Relaxed structures: Fm-3m Li2O(111) on Pbcm CaNb2O4(010)

6 cells of Li2O(111) on 2 of CaNb2O4(010), with [1-21] along [001]; the film is strained by +4.3% and +4.3% in the plane and −1.8% along its normal. The learned potential PET-MAD placed the film on the substrate, for up to three pairs of terminations. DFT then relaxed up to 6 Å on each side of the interface, with the rest of the substrate held and the rest of the film rigid, and the same atoms of each slab alone.

The interface (16 Ca, 84 Li, 32 Nb and 106 O atoms), relaxed in r2SCAN+rVV10:
238
Lattice="0 5.8308 0 -10.097 0 0 0 0 53.76" pbc="T T F"
Ca -9.211 4.374 6.504
Ca -4.162 4.374 6.504
O -7.516 4.37 7.849
O -2.467 4.37 7.849
O -10.051 0.006 7.865
O -5.003 0.006 7.865
O -7.547 1.453 7.934
O -2.498 1.453 7.934
O -10.049 2.904 7.864
O -5 2.904 7.864
Nb -5.856 4.37 9.145
Nb -0.808 4.37 9.145
Nb -8.359 0.007 9.184
Nb -3.31 0.007 9.184
Nb -5.87 1.455 9.153
Nb -0.821 1.455 9.153
Nb -8.358 2.902 9.183
Nb -3.309 2.902 9.183
O -7.506 1.455 10.476
O -2.458 1.455 10.476
O -10.072 2.923 10.495
O -5.024 2.923 10.495
O -7.525 4.371 10.453
O -2.476 4.371 10.453
O -10.074 5.822 10.496
O -5.026 5.822 10.496
Ca -9.131 1.458 12.082
Ca -4.082 1.458 12.082
Ca -6.015 4.373 12.168
Ca -0.966 4.373 12.168
O -5.087 0.027 13.762
O -0.039 0.027 13.762
O -7.64 1.458 13.829
O -2.592 1.458 13.829
O -5.087 2.888 13.762
O -0.039 2.888 13.762
O -7.61 4.373 13.786
O -2.561 4.373 13.786
Nb -6.786 0 15.095
Nb -1.738 0 15.095
Nb -9.293 1.458 15.139
Nb -4.245 1.458 15.139
Nb -6.786 2.915 15.095
Nb -1.738 2.915 15.095
Nb -9.293 4.373 15.05
Nb -4.245 4.373 15.05
O -7.61 1.458 16.404
O -2.561 1.458 16.404
O -5.087 2.942 16.428
O -0.039 2.942 16.428
O -7.64 4.373 16.361
O -2.592 4.373 16.361
O -5.087 5.804 16.428
O -0.039 5.804 16.428
Ca -6.015 1.458 18.022
Ca -0.966 1.458 18.022
Ca -9.131 4.373 18.108
Ca -4.082 4.373 18.108
O -10.058 0.027 19.701
O -5.01 0.027 19.701
O -10.058 2.888 19.701
O -5.01 2.888 19.701
O -7.536 4.373 19.726
O -2.487 4.373 19.726
O -7.505 1.458 19.769
O -2.457 1.458 19.769
Nb -8.359 0 21.035
Nb -3.311 0 21.035
Nb -8.359 2.915 21.035
Nb -3.311 2.915 21.035
Nb -5.852 4.373 20.99
Nb -0.804 4.373 20.99
Nb -5.852 1.458 21.079
Nb -0.804 1.458 21.079
O -7.536 1.458 22.344
O -2.487 1.458 22.344
O -7.505 4.373 22.301
O -2.457 4.373 22.301
O -10.058 2.942 22.368
O -5.01 2.942 22.368
O -10.058 5.804 22.368
O -5.01 5.804 22.368
Ca -9.131 1.458 23.962
Ca -4.082 1.458 23.962
Ca -6.015 4.373 24.048
Ca -0.966 4.373 24.048
O -5.08 0.01 25.637
O -0.028 0.01 25.63
O -5.092 2.9 25.643
O -0.029 2.889 25.622
O -2.593 1.45 25.685
O -7.64 1.457 25.714
O -7.598 4.365 25.683
O -2.563 4.37 25.667
Nb -1.74 2.906 26.947
Nb -9.281 4.359 26.937
Nb -6.772 0.01 26.974
Nb -9.3 1.451 27.002
Nb -4.255 1.46 26.984
Nb -6.786 2.9 26.996
Nb -4.223 4.367 26.966
Nb -1.74 5.827 26.96
O -0.058 2.919 28.25
O -5.047 0.008 28.274
O -7.637 1.417 28.326
O -2.583 1.462 28.268
O -5.086 2.902 28.264
O -7.636 4.411 28.282
O -2.523 4.368 28.295
O -0.066 5.785 28.308
Li -0.749 4.246 29.358
Li -8.632 5.76 29.412
Li -3.987 1.168 29.746
Ca -5.891 4.38 29.832
Ca -0.943 1.53 29.938
Li -7.446 1.697 30.394
Li -2.817 4.455 30.406
O -9.213 0.718 31.095
O -1.073 3.534 31.103
O -2.611 0.563 31.173
O -5.984 0.408 31.332
O -7.353 3.449 31.357
O -4.321 3.651 31.381
Li -9.187 2.776 31.61
Li -5.712 2.287 31.798
Li -2.752 2.533 31.775
Li -0.874 5.333 31.776
Li -7.791 5.448 31.794
Li -4.187 5.619 31.874
Li -5.933 4.412 32.281
Li -9.37 0.74 33.012
Li -2.482 0.613 33.108
Li -0.931 3.415 33.055
Li -6.002 0.64 33.242
Li -7.645 3.37 33.214
Li -4.143 3.516 33.264
O -9.318 2.541 33.779
O -2.556 2.513 33.805
O -5.896 2.566 33.823
O -7.576 5.409 33.8
O -4.302 5.442 33.828
O -0.877 5.463 33.761
Li -4.229 1.536 34.448
Li -9.318 4.508 34.386
Li -2.514 4.499 34.443
Li -7.673 1.513 34.467
Li -0.878 1.57 34.459
Li -5.936 4.468 34.547
Li -9.297 2.53 35.748
Li -5.931 2.53 35.748
Li -2.566 2.53 35.748
Li -7.614 5.446 35.748
Li -4.248 5.446 35.748
Li -0.883 5.446 35.748
O -7.614 1.558 36.395
O -4.248 1.558 36.395
O -0.883 1.558 36.395
O -9.297 4.474 36.395
O -5.931 4.474 36.395
O -2.566 4.474 36.395
Li -9.297 0.587 37.042
Li -5.931 0.587 37.042
Li -2.566 0.587 37.042
Li -7.614 3.502 37.042
Li -4.248 3.502 37.042
Li -0.883 3.502 37.042
Li -7.614 1.558 38.336
Li -4.248 1.558 38.336
Li -0.883 1.558 38.336
Li -9.297 4.474 38.336
Li -5.931 4.474 38.336
Li -2.566 4.474 38.336
O -9.297 0.587 38.983
O -5.931 0.587 38.983
O -2.566 0.587 38.983
O -7.614 3.502 38.983
O -4.248 3.502 38.983
O -0.883 3.502 38.983
Li -9.297 2.53 39.63
Li -5.931 2.53 39.63
Li -2.566 2.53 39.63
Li -7.614 5.446 39.63
Li -4.248 5.446 39.63
Li -0.883 5.446 39.63
Li -9.297 0.587 40.924
Li -5.931 0.587 40.924
Li -2.566 0.587 40.924
Li -7.614 3.502 40.924
Li -4.248 3.502 40.924
Li -0.883 3.502 40.924
O -9.297 2.53 41.571
O -5.931 2.53 41.571
O -2.566 2.53 41.571
O -7.614 5.446 41.571
O -4.248 5.446 41.571
O -0.883 5.446 41.571
Li -7.614 1.558 42.218
Li -4.248 1.558 42.218
Li -0.883 1.558 42.218
Li -9.297 4.474 42.218
Li -5.931 4.474 42.218
Li -2.566 4.474 42.218
Li -9.296 2.529 43.502
Li -5.93 2.529 43.502
Li -2.564 2.529 43.502
Li -7.613 5.444 43.502
Li -4.247 5.444 43.502
Li -0.882 5.444 43.502
O -7.61 1.559 44.14
O -4.245 1.559 44.14
O -0.879 1.559 44.14
O -9.293 4.475 44.14
O -5.927 4.475 44.14
O -2.562 4.475 44.14
Li -9.297 0.584 44.779
Li -5.932 0.584 44.779
Li -2.566 0.584 44.779
Li -7.615 3.5 44.779
Li -4.249 3.5 44.779
Li -0.883 3.5 44.779
Li -7.611 1.56 46.067
Li -4.245 1.56 46.067
Li -0.879 1.56 46.067
Li -9.293 4.475 46.067
Li -5.928 4.475 46.067
Li -2.562 4.475 46.067
O -9.297 0.584 46.712
O -5.932 0.584 46.712
O -2.566 0.584 46.712
O -7.615 3.5 46.712
O -4.249 3.5 46.712
O -0.883 3.5 46.712
Li -9.297 2.528 47.309
Li -5.931 2.528 47.309
Li -2.566 2.528 47.309
Li -7.614 5.444 47.309
Li -4.248 5.444 47.309
Li -0.883 5.444 47.309

The strained slab of Fm-3m Li2O(111) alone (84 Li and 42 O atoms), relaxed in r2SCAN+rVV10:
126
Lattice="0 5.8308 0 -10.097 0 0 0 0 30.24" pbc="T T F"
Li -7.629 1.557 6.774
Li -4.263 1.557 6.774
Li -0.898 1.557 6.774
Li -9.312 4.472 6.774
Li -5.946 4.472 6.774
Li -2.58 4.472 6.774
O -9.311 0.586 7.365
O -5.945 0.586 7.365
O -2.58 0.586 7.365
O -7.628 3.501 7.365
O -4.263 3.501 7.365
O -0.897 3.501 7.365
Li -9.312 2.529 8.015
Li -5.946 2.529 8.015
Li -2.58 2.529 8.015
Li -7.629 5.445 8.015
Li -4.263 5.445 8.015
Li -0.897 5.445 8.015
Li -9.312 0.586 9.31
Li -5.946 0.586 9.31
Li -2.58 0.586 9.31
Li -7.629 3.501 9.31
Li -4.263 3.501 9.31
Li -0.898 3.501 9.31
O -9.311 2.53 9.952
O -5.946 2.53 9.952
O -2.58 2.53 9.952
O -7.629 5.445 9.952
O -4.263 5.445 9.952
O -0.897 5.445 9.952
Li -7.629 1.558 10.594
Li -4.263 1.558 10.594
Li -0.898 1.558 10.594
Li -9.312 4.473 10.594
Li -5.946 4.473 10.594
Li -2.581 4.473 10.594
Li -9.312 2.53 11.884
Li -5.946 2.53 11.884
Li -2.58 2.53 11.884
Li -7.629 5.445 11.884
Li -4.263 5.445 11.884
Li -0.898 5.445 11.884
O -7.629 1.558 12.531
O -4.263 1.558 12.531
O -0.898 1.558 12.531
O -9.312 4.473 12.531
O -5.946 4.473 12.531
O -2.58 4.473 12.531
Li -9.312 0.586 13.178
Li -5.946 0.586 13.178
Li -2.58 0.586 13.178
Li -7.629 3.502 13.178
Li -4.263 3.502 13.178
Li -0.898 3.502 13.178
Li -7.629 1.558 14.472
Li -4.263 1.558 14.472
Li -0.898 1.558 14.472
Li -9.312 4.473 14.472
Li -5.946 4.473 14.472
Li -2.58 4.473 14.472
O -9.312 0.586 15.119
O -5.946 0.586 15.119
O -2.58 0.586 15.119
O -7.629 3.502 15.119
O -4.263 3.502 15.119
O -0.898 3.502 15.119
Li -9.312 2.53 15.766
Li -5.946 2.53 15.766
Li -2.58 2.53 15.766
Li -7.629 5.445 15.766
Li -4.263 5.445 15.766
Li -0.898 5.445 15.766
Li -9.312 0.586 17.06
Li -5.946 0.586 17.06
Li -2.58 0.586 17.06
Li -7.629 3.502 17.06
Li -4.263 3.502 17.06
Li -0.898 3.502 17.06
O -9.312 2.53 17.707
O -5.946 2.53 17.707
O -2.58 2.53 17.707
O -7.629 5.445 17.707
O -4.263 5.445 17.707
O -0.898 5.445 17.707
Li -7.629 1.558 18.354
Li -4.263 1.558 18.354
Li -0.898 1.558 18.354
Li -9.312 4.473 18.354
Li -5.946 4.473 18.354
Li -2.58 4.473 18.354
Li -9.31 2.528 19.638
Li -5.945 2.528 19.638
Li -2.579 2.528 19.638
Li -7.628 5.444 19.638
Li -4.262 5.444 19.638
Li -0.896 5.444 19.638
O -7.625 1.559 20.276
O -4.259 1.559 20.276
O -0.894 1.559 20.276
O -9.308 4.474 20.276
O -5.942 4.474 20.276
O -2.577 4.474 20.276
Li -9.312 0.584 20.915
Li -5.947 0.584 20.915
Li -2.581 0.584 20.915
Li -7.629 3.499 20.915
Li -4.264 3.499 20.915
Li -0.898 3.499 20.915
Li -7.625 1.56 22.204
Li -4.26 1.56 22.204
Li -0.894 1.56 22.204
Li -9.308 4.475 22.204
Li -5.943 4.475 22.204
Li -2.577 4.475 22.204
O -9.312 0.584 22.848
O -5.947 0.584 22.848
O -2.581 0.584 22.848
O -7.629 3.499 22.848
O -4.264 3.499 22.848
O -0.898 3.499 22.848
Li -9.312 2.528 23.446
Li -5.946 2.528 23.446
Li -2.58 2.528 23.446
Li -7.629 5.444 23.446
Li -4.263 5.444 23.446
Li -0.898 5.444 23.446

The interface (16 Ca, 84 Li, 32 Nb and 106 O atoms), relaxed in r2SCAN+rVV10:
238
Lattice="0 5.8308 0 -10.097 0 0 0 0 56" pbc="T T F"
Ca -5.861 1.464 7.559
Ca -0.813 1.464 7.559
O -10.082 0.055 9.072
O -5.033 0.055 9.072
O -7.5 1.456 9.066
O -2.452 1.456 9.066
O -10.079 2.857 9.076
O -5.031 2.857 9.076
O -7.522 4.369 9.064
O -2.473 4.369 9.064
Nb -8.366 2.927 10.324
Nb -3.318 2.927 10.324
Nb -5.858 4.371 10.289
Nb -0.809 4.371 10.289
Nb -8.366 5.815 10.323
Nb -3.317 5.815 10.323
Nb -5.865 1.456 10.447
Nb -0.817 1.456 10.447
O -7.565 1.456 11.65
O -2.516 1.456 11.65
O -7.514 4.372 11.596
O -2.466 4.372 11.596
O -10.054 2.955 11.69
O -5.005 2.955 11.69
O -10.053 5.791 11.689
O -5.004 5.791 11.689
Ca -9.131 1.458 13.267
Ca -4.082 1.458 13.267
Ca -6.015 4.373 13.352
Ca -0.966 4.373 13.352
O -5.087 0.027 14.946
O -0.039 0.027 14.946
O -5.087 2.888 14.946
O -0.039 2.888 14.946
O -7.64 1.458 15.013
O -2.592 1.458 15.013
O -7.61 4.373 14.971
O -2.561 4.373 14.971
Nb -9.293 4.373 16.235
Nb -4.245 4.373 16.235
Nb -6.786 0 16.279
Nb -1.738 0 16.279
Nb -9.293 1.458 16.324
Nb -4.245 1.458 16.324
Nb -6.786 2.915 16.279
Nb -1.738 2.915 16.279
O -7.64 4.373 17.546
O -2.592 4.373 17.546
O -7.61 1.458 17.588
O -2.561 1.458 17.588
O -5.087 2.942 17.613
O -0.039 2.942 17.613
O -5.087 5.804 17.613
O -0.039 5.804 17.613
Ca -6.015 1.458 19.206
Ca -0.966 1.458 19.206
Ca -9.131 4.373 19.292
Ca -4.082 4.373 19.292
O -10.058 0.027 20.886
O -5.01 0.027 20.886
O -10.058 2.888 20.886
O -5.01 2.888 20.886
O -7.536 4.373 20.911
O -2.487 4.373 20.911
O -7.505 1.458 20.953
O -2.457 1.458 20.953
Nb -8.359 0 22.219
Nb -3.311 0 22.219
Nb -8.359 2.915 22.219
Nb -3.311 2.915 22.219
Nb -5.852 4.373 22.175
Nb -0.804 4.373 22.175
Nb -5.852 1.458 22.264
Nb -0.804 1.458 22.264
O -7.536 1.458 23.528
O -2.487 1.458 23.528
O -7.505 4.373 23.485
O -2.457 4.373 23.485
O -10.058 2.942 23.553
O -5.01 2.942 23.553
O -10.058 5.804 23.553
O -5.01 5.804 23.553
Ca -9.131 1.458 25.146
Ca -4.082 1.458 25.146
Ca -6.015 4.373 25.232
Ca -0.966 4.373 25.232
O -5.084 0.011 26.832
O -0.037 0.008 26.803
O -5.077 2.888 26.825
O -0.036 2.891 26.813
O -7.636 1.44 26.871
O -2.606 1.458 26.894
O -7.606 4.36 26.855
O -2.558 4.36 26.86
Nb -1.735 0.003 28.132
Nb -6.775 2.891 28.132
Nb -9.298 4.36 28.131
Nb -4.234 4.374 28.143
Nb -9.312 1.449 28.165
Nb -4.261 1.441 28.212
Nb -1.715 2.901 28.164
Nb -6.779 5.824 28.153
O -0.068 5.819 29.434
O -7.622 1.447 29.452
O -2.552 1.425 29.469
O -0.002 2.918 29.483
O -5.115 2.959 29.464
O -7.639 4.331 29.489
O -2.521 4.391 29.454
O -5.121 5.776 29.491
Li -8.328 2.787 30.551
Li -6.114 4.298 30.592
Li -1.484 5.572 30.894
Ca -3.371 2.939 31.018
Ca -8.528 0.066 31.122
Li -4.94 0.248 31.566
Li -0.304 3.017 31.596
O -8.658 2.08 32.287
O -6.704 5.094 32.278
O -0.101 4.947 32.355
O -4.843 1.999 32.533
O -3.48 4.79 32.514
O -1.81 2.206 32.564
Li -6.678 1.324 32.788
Li -3.206 0.838 32.973
Li -0.243 1.082 32.951
Li -8.451 3.881 32.962
Li -5.278 4.002 32.975
Li -1.681 4.18 33.052
Li -3.423 2.959 33.466
Li -8.521 1.962 34.236
Li -6.857 5.12 34.198
Li -10.068 4.995 34.287
Li -5.138 1.922 34.392
Li -1.631 2.07 34.444
Li -3.494 5.025 34.424
O -8.464 4.014 34.944
O -6.808 1.092 34.961
O -3.388 1.121 35.003
O -0.046 1.065 34.987
O -5.067 3.962 34.982
O -1.793 3.996 35.009
Li -8.466 0.122 35.641
Li -5.163 0.068 35.648
Li -1.718 0.089 35.627
Li -6.81 3.058 35.568
Li -0.005 3.052 35.624
Li -3.427 3.021 35.728
Li -6.787 1.083 36.929
Li -3.422 1.083 36.929
Li -0.056 1.083 36.929
Li -8.47 3.998 36.929
Li -5.104 3.998 36.929
Li -1.739 3.998 36.929
O -8.47 0.111 37.577
O -5.104 0.111 37.577
O -1.739 0.111 37.577
O -6.787 3.027 37.577
O -3.422 3.027 37.577
O -0.056 3.027 37.577
Li -8.47 2.055 38.224
Li -5.104 2.055 38.224
Li -1.739 2.055 38.224
Li -6.787 4.97 38.224
Li -3.422 4.97 38.224
Li -0.056 4.97 38.224
Li -8.47 0.111 39.518
Li -5.104 0.111 39.518
Li -1.739 0.111 39.518
Li -6.787 3.027 39.518
Li -3.422 3.027 39.518
Li -0.056 3.027 39.518
O -8.47 2.055 40.165
O -5.104 2.055 40.165
O -1.739 2.055 40.165
O -6.787 4.97 40.165
O -3.422 4.97 40.165
O -0.056 4.97 40.165
Li -6.787 1.083 40.812
Li -3.422 1.083 40.812
Li -0.056 1.083 40.812
Li -8.47 3.998 40.812
Li -5.104 3.998 40.812
Li -1.739 3.998 40.812
Li -8.47 2.055 42.106
Li -5.104 2.055 42.106
Li -1.739 2.055 42.106
Li -6.787 4.97 42.106
Li -3.422 4.97 42.106
Li -0.056 4.97 42.106
O -6.787 1.083 42.753
O -3.422 1.083 42.753
O -0.056 1.083 42.753
O -8.47 3.998 42.753
O -5.104 3.998 42.753
O -1.739 3.998 42.753
Li -8.47 0.111 43.4
Li -5.104 0.111 43.4
Li -1.739 0.111 43.4
Li -6.787 3.027 43.4
Li -3.422 3.027 43.4
Li -0.056 3.027 43.4
Li -6.786 1.081 44.684
Li -3.42 1.081 44.684
Li -0.055 1.081 44.684
Li -8.469 3.997 44.684
Li -5.103 3.997 44.684
Li -1.738 3.997 44.684
O -8.466 0.112 45.322
O -5.101 0.112 45.322
O -1.735 0.112 45.322
O -6.784 3.028 45.322
O -3.418 3.028 45.322
O -0.052 3.028 45.322
Li -8.471 2.053 45.961
Li -5.105 2.053 45.961
Li -1.739 2.053 45.961
Li -6.788 4.968 45.961
Li -3.422 4.968 45.961
Li -0.057 4.968 45.961
Li -8.467 0.113 47.249
Li -5.101 0.113 47.249
Li -1.736 0.113 47.249
Li -6.784 3.028 47.249
Li -3.418 3.028 47.249
Li -0.053 3.028 47.249
O -8.471 2.053 47.894
O -5.105 2.053 47.894
O -1.739 2.053 47.894
O -6.788 4.968 47.894
O -3.422 4.968 47.894
O -0.057 4.968 47.894
Li -6.787 1.081 48.491
Li -3.422 1.081 48.491
Li -0.056 1.081 48.491
Li -8.47 3.997 48.491
Li -5.105 3.997 48.491
Li -1.739 3.997 48.491
